Relaxed structures from a DFT study of a Ga dangling bond (backed by three N) near the interface of Al2O3 on Al0.25Ga0.75N(0001)

They can include metastable forms and reference structures, such as a clean host or a free molecule. Learned potentials proposed many of the starting structures, and made any amorphous part.

A periodic cell (Al142Ga112H7N150O158, charge +1), relaxed in HSE06:
569
Lattice="11.037 11.47 0 -11.92 11.47 0 -0.3357 -0.4538 23.5157" pbc="T T T"
N -8.431 12.357 0.021
N 3.043 12.358 0.016
N 5.132 14.651 0.046
N 2.527 4.001 0.123
N -0.531 4.796 0.122
N -3.639 5.498 0.076
N 0.796 10.095 0.069
N -6.347 14.65 0.055
N 2.084 15.468 0.119
N -0.973 16.263 0.118
N -4.081 16.965 0.077
N 0.357 21.562 0.068
N 0.354 1.684 0.207
N 4.706 6.292 0.212
N -4.563 8.597 0.195
N 6.916 8.594 0.19
N -0.09 13.153 0.213
N -3.201 13.869 0.166
N 8.28 13.87 0.161
N 4.265 17.762 0.209
N 1.73 7.084 0.287
N -1.443 7.847 0.335
N -7.535 9.331 0.26
N 3.942 9.332 0.254
N -2.37 10.925 0.337
N 9.111 10.923 0.331
N -5.389 11.636 0.334
N 6.089 11.636 0.322
N 1.289 18.552 0.286
N -1.883 19.314 0.33
Al -6.751 12.93 0.735
Al 4.727 12.93 0.728
Ga -9.74 13.651 0.726
Ga 1.737 13.65 0.727
Ga -4.577 15.19 0.695
Ga 6.904 15.191 0.691
Ga -1.005 3.007 0.756
Ga 1.219 5.256 0.807
Ga -1.911 6.002 0.812
Ga -4.945 6.766 0.783
Al 3.482 7.577 0.85
Ga -8.917 10.626 0.762
Ga 2.561 10.626 0.76
Ga -0.528 11.34 0.815
Ga -1.449 14.477 0.759
Ga -7.604 15.936 0.771
Ga 3.873 15.936 0.768
Ga 0.777 16.724 0.804
Ga -2.352 17.47 0.809
Ga -5.385 18.236 0.783
Al 3.041 19.045 0.85
Ga -0.968 22.811 0.81
Ga 0.351 8.355 0.856
Ga -2.817 9.096 0.906
Ga 8.662 9.095 0.899
Al -5.819 9.838 0.87
Al 5.66 9.838 0.862
Al -3.642 12.19 0.893
Al 7.838 12.19 0.884
Ga -0.091 19.824 0.854
N -0.969 2.972 2.711
N 4.309 4.492 2.734
N -4.962 6.8 2.741
N 6.517 6.8 2.741
N 3.392 7.563 2.738
N 5.653 9.893 2.75
N -8.934 10.67 2.726
N 2.544 10.671 2.724
N -6.754 12.865 2.686
N 4.722 12.866 2.674
N -9.772 13.641 2.704
N 1.705 13.641 2.705
N -1.412 14.441 2.717
N -4.527 15.196 2.701
N 6.95 15.197 2.692
N 3.867 15.962 2.729
N 2.951 19.032 2.739
N 1.234 5.304 2.762
N -1.873 6.015 2.769
N 0.387 8.309 2.799
N -2.76 9.093 2.827
N 8.718 9.092 2.817
N -5.825 9.893 2.76
N -0.538 11.372 2.762
N 10.942 11.372 2.754
N -3.684 12.154 2.776
N 7.794 12.154 2.763
N 0.792 16.773 2.76
N -2.314 17.484 2.767
N -0.054 19.779 2.797
Ga 2.542 3.977 3.345
Ga -7.62 9.367 3.348
Ga 3.862 9.369 3.347
Al -5.424 11.655 3.347
Al 6.055 11.655 3.337
Al -8.486 12.402 3.338
Al 2.996 12.402 3.336
Ga -6.289 14.667 3.322
Ga 5.191 14.665 3.319
Ga 2.102 15.447 3.344
Ga 0.359 1.699 3.354
Ga -0.534 4.748 3.381
Ga -3.653 5.503 3.357
Ga 4.747 6.286 3.352
Al 1.677 7.045 3.375
Ga -1.415 7.806 3.384
Ga -4.532 8.578 3.407
Ga 6.947 8.581 3.404
Ga 0.805 10.116 3.398
Ga -2.321 10.891 3.401
Ga 9.157 10.891 3.391
Ga -0.081 13.169 3.356
Ga -3.191 13.947 3.361
Ga 8.287 13.947 3.353
Ga -0.975 16.22 3.38
Ga -4.094 16.976 3.357
Ga 4.305 17.754 3.352
Al 1.234 18.516 3.374
Ga -1.858 19.278 3.38
Ga 0.36 21.587 3.397
N 6.076 11.65 5.24
N 0.308 1.722 5.314
N -2.699 2.476 5.314
N 2.539 3.977 5.3
N -0.554 4.707 5.343
N -3.671 5.544 5.314
N -6.688 6.315 5.312
N 4.791 6.316 5.312
N 1.662 7.036 5.277
N -1.446 7.838 5.339
N -7.644 9.387 5.303
N 3.836 9.388 5.3
N -10.657 10.128 5.345
N 0.823 10.127 5.348
N 9.169 10.84 5.346
N -5.4 11.65 5.26
N -8.52 12.368 5.259
N 2.96 12.368 5.256
N -0.131 13.192 5.32
N -3.141 13.944 5.336
N -6.28 14.686 5.287
N 5.199 14.684 5.28
N 2.099 15.447 5.299
N -0.996 16.178 5.344
N -4.112 17.016 5.316
N 1.22 18.506 5.275
N -1.889 19.309 5.334
N -4.493 8.561 5.364
N 6.985 8.564 5.357
N -2.311 10.841 5.368
Ga 2.089 2.194 5.943
Al -0.979 2.958 5.944
Ga -4.067 3.732 5.915
Ga 4.312 4.511 5.887
Ga 1.219 5.254 5.948
Ga -1.877 6.023 5.919
Al -4.952 6.802 5.908
Al 6.526 6.81 5.907
Ga -8.054 7.58 5.912
Ga 3.426 7.584 5.913
Ga 0.346 8.326 5.935
Al -2.747 9.079 5.929
Al 8.731 9.088 5.928
Ga -5.854 9.861 5.907
Ga 5.63 9.871 5.91
Al -8.934 10.632 5.923
Al 2.551 10.633 5.922
Ga -3.637 12.151 5.932
Ga 7.841 12.151 5.922
Ga -6.755 12.904 5.895
Ga 4.733 12.9 5.898
Ga 1.657 13.664 5.943
Al -1.412 14.432 5.944
Ga -4.512 15.211 5.914
Ga 3.876 15.976 5.888
Ga 0.78 16.725 5.946
Ga -2.317 17.5 5.918
Ga -0.098 19.798 5.933
Ga -0.094 -0.08 5.96
Ga -0.526 11.39 5.959
N 4.267 4.498 7.832
N -4.946 6.807 7.8
N 6.531 6.811 7.797
N -2.725 9.093 7.835
N 8.752 9.1 7.827
N -8.914 10.608 7.827
N 2.568 10.609 7.826
N 3.828 15.966 7.831
N -0.059 -0.049 7.92
N 2.055 2.23 7.924
N -0.981 2.906 7.858
N -4.042 3.701 7.87
N 1.25 5.227 7.927
N -1.861 6.01 7.864
N -8.047 7.622 7.868
N 3.432 7.624 7.869
N 0.349 8.316 7.888
N -5.898 9.87 7.866
N 5.585 9.88 7.86
N -0.495 11.419 7.929
N -3.637 12.176 7.945
N 7.842 12.177 7.883
N -6.769 12.919 7.857
N 4.717 12.917 7.851
N 1.616 13.699 7.925
N -1.417 14.38 7.864
N -4.485 15.178 7.877
N 0.811 16.698 7.926
N -2.302 17.485 7.863
N -0.094 19.787 7.884
Ga -6.723 6.296 8.412
Ga 4.757 6.302 8.412
Ga -4.52 8.609 8.438
Ga 6.961 8.624 8.435
Al -3.162 13.954 8.43
Ga -6.301 14.714 8.433
Ga 5.185 14.706 8.437
Al 0.326 1.69 8.541
Al -2.731 2.45 8.457
Al 2.569 3.972 8.478
Ga -0.572 4.716 8.503
Ga -3.638 5.519 8.466
Ga 1.682 7.052 8.505
Ga -1.413 7.782 8.505
Al -7.632 9.373 8.468
Al 3.86 9.38 8.465
Ga -10.676 10.096 8.533
Ga 0.821 10.089 8.536
Ga -2.256 10.858 8.472
Ga 9.193 10.888 8.498
Ga -5.46 11.65 8.466
Ga 6.059 11.665 8.499
Ga -8.54 12.392 8.508
Ga 2.957 12.393 8.509
Al -0.103 13.163 8.544
Al 2.133 15.442 8.476
Ga -1.006 16.202 8.502
Ga -4.078 17.009 8.463
Ga 1.236 18.526 8.504
Ga -1.863 19.269 8.503
N -2.701 2.472 10.341
N -6.709 6.279 10.334
N 4.772 6.279 10.334
N 2.654 3.979 10.39
N -3.666 5.537 10.416
N -4.538 8.702 10.373
N 6.939 8.701 10.37
N -7.622 9.416 10.366
N 3.855 9.416 10.363
N 9.215 10.884 10.447
N -3.139 13.948 10.363
N -6.319 14.743 10.37
N 5.162 14.741 10.374
N 2.211 15.453 10.388
N -4.104 17.012 10.415
N 0.304 1.682 10.494
N -0.602 4.7 10.476
N 1.697 7.029 10.48
N -1.414 7.762 10.454
N -10.629 10.045 10.499
N 0.85 10.044 10.503
N -2.265 10.886 10.489
N -5.46 11.679 10.499
N 6.02 11.679 10.463
N -8.552 12.361 10.48
N 2.926 12.363 10.48
N -0.137 13.153 10.499
N -1.045 16.172 10.473
N 1.253 18.503 10.478
N -1.857 19.23 10.452
Ga -3.644 12.155 10.671
Ga -4.074 3.714 10.917
Ga 1.234 5.2 10.89
Ga -4.535 15.214 10.915
Ga 0.798 16.676 10.888
Al -1.022 2.933 11.043
Al 4.378 4.568 10.987
Ga -4.975 6.857 10.962
Ga 6.503 6.876 10.957
Ga -7.984 7.594 10.973
Ga 3.498 7.6 10.969
Ga -2.736 9.08 11.014
Ga 8.748 9.11 11.001
Al -5.89 9.884 10.999
Al 5.596 9.912 10.986
Ga -6.82 13.005 11.036
Ga 4.684 12.985 11.028
Al 3.944 16.031 10.986
Ga 2.078 2.233 11.069
Ga 0.345 8.252 11.148
Al -8.931 10.599 11.109
Al 2.56 10.602 11.11
Ga 7.841 12.16 11.055
Ga 1.654 13.706 11.069
Al -1.437 14.416 11.053
Ga -0.102 19.728 11.145
Ga -1.938 6.005 11.175
Ga -11.981 11.287 11.183
Ga -0.47 11.296 11.199
Ga -2.377 17.488 11.178
H 7.881 12.189 12.595
O 1.161 4.987 12.718
O 6.612 7.346 12.722
O -4.868 7.352 12.72
O -6.14 9.904 12.734
O 5.337 9.909 12.726
O -4.587 14.8 12.724
O 6.891 14.834 12.749
O 0.716 16.47 12.715
O -7.592 7.479 12.772
O 3.89 7.483 12.768
O -2.407 8.955 12.826
O -7.184 13.494 12.843
O 4.291 13.493 12.845
O -7.176 16.227 12.754
O 4.296 16.23 12.752
O -2.841 20.42 12.821
O -1.074 2.976 12.868
O -8.889 10.779 12.903
O 2.593 10.783 12.907
O -1.519 14.459 12.866
O 1.88 2.429 12.99
O -2.469 6.109 13.008
O 0.242 7.867 13.047
O -0.242 10.723 12.989
O 1.435 13.908 12.985
O -2.916 17.565 13.012
O -0.202 19.345 13.046
O -0.681 22.195 12.988
Al -3.313 7.638 13.564
Al -6.229 14.845 13.632
Al 5.249 14.849 13.629
Al -3.751 19.111 13.561
Al -2.725 2.845 13.749
Al 0.507 3.565 13.671
Al -6.147 8.286 13.7
Al 5.337 8.296 13.694
Al 0.072 15.048 13.668
Al 4.005 6.047 13.793
Al 0.844 6.364 13.788
Al -7.325 10.72 13.835
Al 4.17 10.734 13.834
Al -3.173 14.352 13.754
Al 3.557 17.508 13.799
Al 0.399 17.846 13.788
Al -1.34 20.662 13.947
Al -0.889 9.175 13.955
Al -8.596 13.624 13.988
Al 2.88 13.631 13.987
Al -10.343 11.149 14.192
Al 1.149 11.145 14.193
O -3.254 12.664 14.367
O -0.36 5.341 14.591
O 2.423 6.162 14.643
O 8.251 12.745 14.624
O -0.801 16.82 14.592
O 1.974 17.64 14.649
Al -2.139 5.698 14.8
O -4.502 8.559 14.752
O 6.977 8.557 14.752
O -6.376 11.866 14.789
O 5.103 11.872 14.817
O 3.711 14.993 14.849
Al -2.58 17.174 14.81
O -6.362 6.777 14.91
O 5.117 6.779 14.91
O -7.228 9.297 14.869
O 4.256 9.305 14.865
O -7.735 14.97 14.854
O -2.455 3.951 15.049
O -1.873 7.6 14.986
O -8.814 12.146 14.989
O 2.659 12.154 14.992
O -0.003 12.265 15.037
O -2.321 19.065 14.988
O 0.444 0.796 15.069
O 0.75 9.638 15.119
O -1.985 10.193 15.098
O 9.483 10.192 15.114
O -5.166 14.363 15.055
O 6.254 14.379 15.084
O -2.874 15.413 15.071
O 0.305 21.112 15.123
Al -1.762 11.923 15.158
Al 9.728 11.915 15.264
O 0.855 3.347 15.402
Al -4.859 12.527 15.376
Al 6.607 12.551 15.437
O 0.408 14.821 15.393
O -3.948 5.854 15.533
O -4.394 17.308 15.53
Al -3.448 9.538 15.827
Al 8.015 9.538 15.841
Al -4.96 7.239 16.01
Al 6.52 7.234 16.008
Al -3.974 4.137 16.182
Al -4.412 15.602 16.195
Al -0.108 4.739 16.33
Al -7.393 12.22 16.346
Al -0.555 16.206 16.328
Al 2.368 6.347 16.415
O -4.174 11.03 16.356
O 7.276 11.005 16.406
Al 4.074 12.221 16.359
Al 1.919 17.816 16.421
Al 0.084 13.394 16.525
Al 0.553 1.928 16.562
Al -7.448 9.024 16.561
Al 4.038 9.026 16.555
O -1.693 12.835 16.643
Al -7.568 15.319 16.599
Al 3.913 15.324 16.592
O -8.963 8.098 16.729
O 2.523 8.098 16.722
O -1.165 1.287 16.781
O -1.723 5.687 16.812
O 0.748 6.149 16.849
Al 0.992 9.099 16.772
O -2.169 17.157 16.813
Al 0.546 20.575 16.774
Al -1.827 7.466 16.912
O 0.302 17.609 16.863
Al -2.271 18.937 16.917
O -3.483 8.179 16.975
O -5.749 12.798 16.991
O 5.715 12.799 17.035
O -3.93 19.635 16.976
O -8.095 13.722 17.14
O 3.38 13.731 17.149
O -6.164 7.942 17.223
O 5.315 7.941 17.221
O -5.985 15.868 17.228
O 5.492 15.885 17.232
O 3.27 5.106 17.285
O -0.672 8.774 17.299
O -7.52 10.66 17.291
O 3.954 10.656 17.296
O 2.83 16.581 17.291
O -1.115 20.245 17.305
O -0.648 14.876 17.546
O -0.199 3.413 17.554
O -2.984 3.705 17.667
O -3.431 15.178 17.678
Al 6.725 11.75 17.93
Al -4.745 11.75 17.894
Al -2.311 13.853 17.93
Al -1.867 2.385 17.954
O -10.408 12.798 18.005
O 1.022 12.766 17.95
O -9.917 9.803 18.361
O 1.561 9.796 18.36
Al -2.395 5.243 18.56
O -3.419 12.557 18.619
O 8.048 12.571 18.647
Al -2.838 16.712 18.566
Al -8.658 13.7 18.817
Al 2.868 13.718 18.841
O -1.754 7.107 18.856
Al -6.415 7.584 18.947
Al 5.063 7.583 18.945
O -2.195 18.57 18.86
Al -1.202 9.209 18.973
Al -1.639 20.686 18.979
O -5.571 10.71 19.064
O 5.898 10.704 19.088
Al -10.398 11.383 19.105
Al 1.07 11.388 19.078
Al -6.032 16.013 19.054
Al 5.453 16.021 19.054
O 2.105 3.591 19.219
Al 2.923 5.22 19.249
O -2.8 10.012 19.222
O 8.681 10.016 19.221
Al -7.392 10.57 19.21
Al 4.075 10.567 19.211
O -0.643 10.921 19.176
O 1.67 15.047 19.215
Al 2.481 16.689 19.244
O -1.076 22.397 19.189
Al 0.275 3.364 19.34
O 4.647 5.917 19.297
O -7.741 8.733 19.256
O 3.735 8.728 19.263
Al -0.164 14.82 19.326
O 4.206 17.389 19.304
O 1.677 6.562 19.356
O 1.24 18.031 19.357
O -0.928 2.066 19.483
O -0.836 4.843 19.499
Al 1.936 8.366 19.529
O -8.523 11.991 19.473
O 2.941 11.998 19.455
O -1.368 13.521 19.456
O -7.135 14.662 19.532
O 4.361 14.665 19.539
O -1.273 16.304 19.498
Al 1.498 19.836 19.527
O -3.949 5.121 19.579
Al -2.082 11.857 19.568
Al 9.401 11.865 19.57
O -4.396 16.588 19.581
Al -0.19 6.573 19.699
Al -4.378 9.613 19.732
Al 7.104 9.605 19.731
Al -0.628 18.038 19.695
O -4.996 8.023 19.816
O 6.485 8.016 19.814
O 0.107 8.426 19.959
O -0.328 19.894 19.956
O -10.336 11.121 21.021
O 1.132 11.125 21.012
O 0.541 3.53 21.222
O 3.04 5.039 21.177
O -7.495 10.527 21.19
O 3.968 10.531 21.184
O -5.215 13.472 21.233
O 6.269 13.471 21.235
O 0.098 14.985 21.214
O 2.598 16.504 21.173
O -9.435 8.587 21.346
O 2.037 8.588 21.347
O -2.642 11.999 21.292
O 8.843 11.997 21.295
O -8.519 13.671 21.431
O 2.962 13.669 21.42
Al -6.703 14.326 21.42
Al 4.785 14.327 21.436
O -6.137 16.148 21.429
O 5.346 16.151 21.431
O -2.551 3.768 21.484
Al -3.895 5.047 21.52
O -0.678 6.287 21.461
O -4.256 9.681 21.503
O 7.228 9.673 21.501
Al 2.726 11.843 21.547
O -2.994 15.232 21.482
Al -4.339 16.512 21.518
O -1.116 17.751 21.457
O -3.472 6.846 21.613
O -6.666 7.557 21.604
O 4.812 7.557 21.603
O -1.465 9.198 21.633
Al 0.465 9.522 21.629
Al -8.739 11.842 21.55
O -3.912 18.31 21.612
O -1.902 20.663 21.628
Al 0.028 20.987 21.633
Al -0.894 4.464 21.719
Al 1.791 15.02 21.748
Al -1.334 15.927 21.71
Al 2.235 3.555 21.753
Al -4.865 7.995 21.762
Al 6.615 7.99 21.759
Al -3.6 13.508 21.784
Al 7.885 13.508 21.78
Al 4.46 5.812 21.86
Al -7.815 8.922 21.907
Al 3.66 8.922 21.901
Al 4.018 17.281 21.855
Al -1.861 7.461 22.023
Al -2.742 10.396 22.031
Al 8.741 10.392 22.027
Al -2.3 18.925 22.018
H 0.01 1.209 22.704
H -0.434 12.677 22.709
H 1.364 6.655 22.784
H -5.694 11.162 22.825
H 5.784 11.162 22.814
H 0.924 18.123 22.783
